Relaxed structures: P42/mnm MoO2(101) on Fm-3m Li2S(110)

4 cells of MoO2(101) on 5 of Li2S(110), with [10-1] along [001]; the film is strained by +1.8% and +0.9% in the plane and −1.0% along its normal. The learned potential PET-MAD placed the film on the substrate, for up to three pairs of terminations. DFT then relaxed up to 6 Å on each side of the interface, with the rest of the substrate held and the rest of the film rigid, and the same atoms of each slab alone.

The interface (90 Li, 40 Mo, 80 O and 45 S atoms), relaxed in r2SCAN+rVV10:
255
Lattice="0 5.6598 0 -20.0104 0 0 0 0 43.2" pbc="T T F"
S -20.007 0 7.362
S -16.005 0 7.362
S -12.002 0 7.362
S -8 0 7.362
S -3.998 0 7.362
Li -18.008 1.264 7.432
Li -14.005 1.264 7.432
Li -10.003 1.264 7.432
Li -6.001 1.264 7.432
Li -1.999 1.264 7.432
Li -18.007 4.395 7.426
Li -14.005 4.395 7.426
Li -10.003 4.395 7.426
Li -6.001 4.395 7.426
Li -1.998 4.395 7.426
Li -16.008 1.399 9.333
Li -12.006 1.399 9.333
Li -8.004 1.399 9.333
Li -4.002 1.399 9.333
Li 0 1.399 9.333
S -18.008 2.831 9.291
S -14.006 2.831 9.291
S -10.004 2.831 9.291
S -6.002 2.831 9.291
S -2 2.831 9.291
Li -16.008 4.262 9.334
Li -12.006 4.262 9.334
Li -8.004 4.262 9.334
Li -4.002 4.262 9.334
Li 0 4.262 9.334
S -16.007 0 11.339
S -12.005 0 11.339
S -8.003 0 11.339
S -4.001 0 11.339
S 0.001 0 11.339
Li -18.009 1.413 11.322
Li -14.007 1.413 11.322
Li -10.005 1.413 11.322
Li -6.003 1.413 11.322
Li -2.001 1.413 11.322
Li -18.007 4.248 11.321
Li -14.005 4.248 11.321
Li -10.003 4.248 11.321
Li -6.001 4.248 11.321
Li -1.999 4.248 11.321
Li -16.008 1.415 13.313
Li -12.006 1.415 13.313
Li -8.004 1.415 13.313
Li -4.002 1.415 13.313
Li 0 1.415 13.313
S -18.009 2.83 13.313
S -14.007 2.83 13.313
S -10.005 2.83 13.313
S -6.003 2.83 13.313
S -2.001 2.83 13.313
Li -16.008 4.245 13.313
Li -12.006 4.245 13.313
Li -8.004 4.245 13.313
Li -4.002 4.245 13.313
Li 0 4.245 13.313
S -16.008 0 15.314
S -12.006 0 15.314
S -8.004 0 15.314
S -4.002 0 15.314
S 0 0 15.314
Li -18.009 1.415 15.314
Li -14.007 1.415 15.314
Li -10.005 1.415 15.314
Li -6.003 1.415 15.314
Li -2.001 1.415 15.314
Li -18.009 4.245 15.314
Li -14.007 4.245 15.314
Li -10.005 4.245 15.314
Li -6.003 4.245 15.314
Li -2.001 4.245 15.314
Li -16.008 1.415 17.315
Li -12.006 1.415 17.315
Li -8.004 1.415 17.315
Li -4.002 1.415 17.315
Li 0 1.415 17.315
S -18.009 2.83 17.315
S -14.007 2.83 17.315
S -10.005 2.83 17.315
S -6.003 2.83 17.315
S -2.001 2.83 17.315
Li -16.008 4.245 17.315
Li -12.006 4.245 17.315
Li -8.004 4.245 17.315
Li -4.002 4.245 17.315
Li 0 4.245 17.315
S -19.995 0 19.166
Li -1.999 1.404 19.243
Li -2.002 4.271 19.243
S -4.014 0.009 19.27
Li -18.001 1.402 19.298
Li -5.992 1.421 19.325
Li -18 4.248 19.299
Li -5.991 4.249 19.32
Li -14.02 1.412 19.412
Li -10.015 1.409 19.41
Li -14.023 4.231 19.415
Li -10.006 4.232 19.419
S -15.994 5.653 19.383
S -8.011 5.656 19.384
S -12.011 5.649 19.451
Li -0.076 1.425 21.079
Li -0.058 4.211 21.075
Li -3.879 1.483 21.195
S -1.999 2.849 21.175
Li -3.896 4.257 21.219
S -18.057 2.818 21.29
S -5.92 2.85 21.329
Li -16.121 1.402 21.423
Li -7.942 1.42 21.39
Li -16.14 4.237 21.434
Li -7.899 4.204 21.415
Li -12.031 1.411 21.533
S -14.073 2.814 21.545
S -9.974 2.804 21.548
Li -12.035 4.211 21.533
S -0.163 5.629 22.803
S -3.684 0.093 23.125
Li -18.324 1.262 23.103
Li -5.778 1.252 23.058
Li -1.756 1.55 23.321
Li -1.843 4.212 23.3
Li -18.357 4.298 23.253
S -7.689 5.58 23.381
Li -14.204 1.3 23.514
Li -5.451 4.159 23.521
Li -14.205 4.295 23.528
Li -9.799 4.297 23.532
S -16.343 5.631 23.507
Li -9.812 1.277 23.559
S -12.034 5.641 23.56
O -5.205 1.857 24.702
O -1.275 2.991 24.709
O -18.882 1.351 24.936
O -18.831 4.164 25.241
O -14.373 1.28 25.444
O -9.434 4.098 25.429
O -4.778 4.361 25.412
O -9.615 1.289 25.49
O -14.149 4.069 25.454
Mo -4.122 0.447 25.568
Mo -19.833 2.728 25.661
Mo -17.777 0.003 25.912
Mo -13.113 5.572 25.884
Mo -8.328 5.593 25.852
Mo -15.418 2.749 26.023
Mo -10.636 2.763 26.084
Mo -5.804 2.798 26.212
O -2.658 1.205 26.252
O -7.177 1.538 26.532
O -16.532 4.409 26.51
O -12.114 1.679 26.646
O -16.955 1.698 26.708
O -6.922 4.388 26.684
O -11.685 4.523 26.681
O -19.069 0.011 27.53
O -19.648 2.831 27.54
O -4.401 0.106 27.644
O -14.552 2.813 27.748
O -9.602 2.8 27.715
O -4.678 2.837 27.736
O -14.115 5.632 27.693
O -9.179 5.641 27.718
Mo -3.181 1.609 28.436
Mo -18.067 1.634 28.462
Mo -13.112 1.628 28.478
Mo -8.164 1.614 28.475
Mo -15.558 4.481 28.461
Mo -10.616 4.492 28.458
Mo -5.67 4.517 28.483
Mo -0.583 4.512 28.48
O -1.72 0.388 28.915
O -2.032 3.243 28.863
O -16.706 0.403 28.994
O -11.71 0.407 29.007
O -6.779 0.398 29.041
O -17.022 3.248 28.973
O -12.027 3.23 29.001
O -7.039 3.207 29.002
O -19.216 1.223 30.03
O -4.197 1.222 30.047
O -19.534 4.046 30.012
O -4.53 4.076 30.036
O -14.207 1.22 30.078
O -9.217 1.231 30.076
O -14.54 4.059 30.07
O -9.535 4.059 30.075
Mo -18.123 2.82 30.62
Mo -13.12 2.82 30.62
Mo -8.118 2.82 30.62
Mo -3.115 2.82 30.62
Mo -15.622 5.653 30.62
Mo -10.619 5.653 30.62
Mo -5.617 5.653 30.62
Mo -0.614 5.653 30.62
O -16.608 1.68 31.325
O -11.605 1.68 31.325
O -6.602 1.68 31.325
O -1.6 1.68 31.325
O -17.137 4.507 31.323
O -12.135 4.507 31.323
O -7.132 4.507 31.323
O -2.13 4.507 31.323
O -19.121 2.824 32.395
O -14.118 2.824 32.395
O -9.116 2.824 32.395
O -4.113 2.824 32.395
O -19.624 5.656 32.395
O -14.621 5.656 32.395
O -9.619 5.656 32.395
O -4.616 5.656 32.395
Mo -15.555 1.689 33.115
Mo -10.553 1.689 33.115
Mo -5.55 1.689 33.115
Mo -0.548 1.689 33.115
Mo -18.188 4.519 33.117
Mo -13.186 4.519 33.117
Mo -8.183 4.519 33.117
Mo -3.181 4.519 33.117
O -17.038 0.453 33.65
O -12.036 0.453 33.65
O -7.033 0.453 33.65
O -2.031 0.453 33.65
O -16.706 3.283 33.653
O -11.703 3.283 33.653
O -6.701 3.283 33.653
O -1.698 3.283 33.653
O -19.518 1.329 34.83
O -14.515 1.329 34.83
O -9.513 1.329 34.83
O -4.51 1.329 34.83
O -19.228 4.156 34.831
O -14.226 4.156 34.831
O -9.223 4.156 34.831
O -4.22 4.156 34.831
Mo -17.956 0.039 35.263
Mo -12.953 0.039 35.263
Mo -7.951 0.039 35.263
Mo -2.948 0.039 35.263
Mo -15.785 2.868 35.263
Mo -10.782 2.868 35.263
Mo -5.78 2.868 35.263
Mo -0.777 2.868 35.263
O -16.982 1.63 35.971
O -11.979 1.63 35.971
O -6.977 1.63 35.971
O -1.974 1.63 35.971
O -16.762 4.464 35.97
O -11.759 4.464 35.97
O -6.757 4.464 35.97
O -1.754 4.464 35.97

The strained slab of P42/mnm MoO2(101) alone (40 Mo and 80 O atoms), relaxed in r2SCAN+rVV10:
120
Lattice="0 5.6598 0 -20.0104 0 0 0 0 24" pbc="T T F"
O -19.401 1.288 6.804
O -14.398 1.289 6.804
O -9.396 1.288 6.803
O -4.393 1.289 6.804
O -19.307 4.119 6.804
O -14.304 4.119 6.804
O -9.302 4.119 6.804
O -4.299 4.119 6.804
Mo -15.481 2.721 7.342
Mo -10.479 2.72 7.342
Mo -5.476 2.721 7.342
Mo -0.473 2.721 7.342
Mo -18.224 5.551 7.342
Mo -13.221 5.55 7.342
Mo -8.219 5.551 7.342
Mo -3.216 5.551 7.342
O -17.013 1.686 7.893
O -12.011 1.686 7.892
O -7.008 1.686 7.893
O -2.006 1.686 7.893
O -16.692 4.516 7.893
O -11.688 4.517 7.893
O -6.687 4.516 7.893
O -1.683 4.516 7.893
O -19.569 2.737 9.033
O -14.566 2.738 9.033
O -9.564 2.738 9.033
O -4.561 2.738 9.033
O -19.14 5.567 9.032
O -14.137 5.567 9.032
O -9.135 5.567 9.032
O -4.132 5.567 9.032
Mo -18.083 1.581 9.757
Mo -13.081 1.581 9.757
Mo -8.078 1.581 9.757
Mo -3.075 1.581 9.757
Mo -15.622 4.412 9.758
Mo -10.62 4.412 9.758
Mo -5.617 4.412 9.758
Mo -0.614 4.411 9.758
O -16.679 0.361 10.29
O -11.677 0.361 10.29
O -6.674 0.361 10.29
O -1.671 0.361 10.29
O -17.024 3.189 10.291
O -12.022 3.189 10.291
O -7.019 3.189 10.291
O -2.017 3.189 10.291
O -19.178 1.157 11.368
O -14.175 1.157 11.368
O -9.173 1.157 11.368
O -4.17 1.157 11.368
O -19.533 3.984 11.37
O -14.53 3.984 11.37
O -9.527 3.985 11.37
O -4.525 3.984 11.37
Mo -18.103 2.757 11.929
Mo -13.101 2.757 11.929
Mo -8.098 2.757 11.929
Mo -3.095 2.757 11.929
Mo -15.602 5.59 11.93
Mo -10.599 5.59 11.93
Mo -5.597 5.59 11.93
Mo -0.594 5.59 11.93
O -16.587 1.617 12.634
O -11.585 1.617 12.634
O -6.582 1.617 12.634
O -1.58 1.617 12.634
O -17.117 4.444 12.633
O -12.115 4.444 12.633
O -7.112 4.444 12.633
O -2.11 4.444 12.633
O -19.101 2.761 13.704
O -14.098 2.761 13.704
O -9.096 2.761 13.704
O -4.093 2.761 13.704
O -19.604 5.593 13.704
O -14.601 5.593 13.704
O -9.599 5.593 13.704
O -4.596 5.593 13.704
Mo -15.535 1.626 14.424
Mo -10.533 1.626 14.424
Mo -5.53 1.626 14.424
Mo -0.528 1.626 14.424
Mo -18.168 4.456 14.427
Mo -13.166 4.456 14.427
Mo -8.163 4.456 14.427
Mo -3.161 4.456 14.427
O -17.018 0.39 14.959
O -12.016 0.39 14.959
O -7.013 0.39 14.959
O -2.011 0.39 14.959
O -16.686 3.22 14.963
O -11.683 3.22 14.963
O -6.681 3.22 14.963
O -1.678 3.22 14.963
O -19.498 1.266 16.14
O -14.495 1.266 16.14
O -9.493 1.266 16.14
O -4.49 1.266 16.14
O -19.208 4.093 16.141
O -14.206 4.093 16.141
O -9.203 4.093 16.141
O -4.2 4.093 16.141
Mo -15.765 2.805 16.573
Mo -10.762 2.805 16.573
Mo -5.76 2.805 16.573
Mo -0.757 2.805 16.573
Mo -17.936 5.635 16.572
Mo -12.933 5.635 16.572
Mo -7.931 5.635 16.572
Mo -2.928 5.635 16.572
O -16.962 1.567 17.28
O -11.959 1.567 17.28
O -6.957 1.567 17.28
O -1.954 1.567 17.28
O -16.742 4.401 17.279
O -11.739 4.401 17.279
O -6.737 4.401 17.279
O -1.734 4.401 17.279
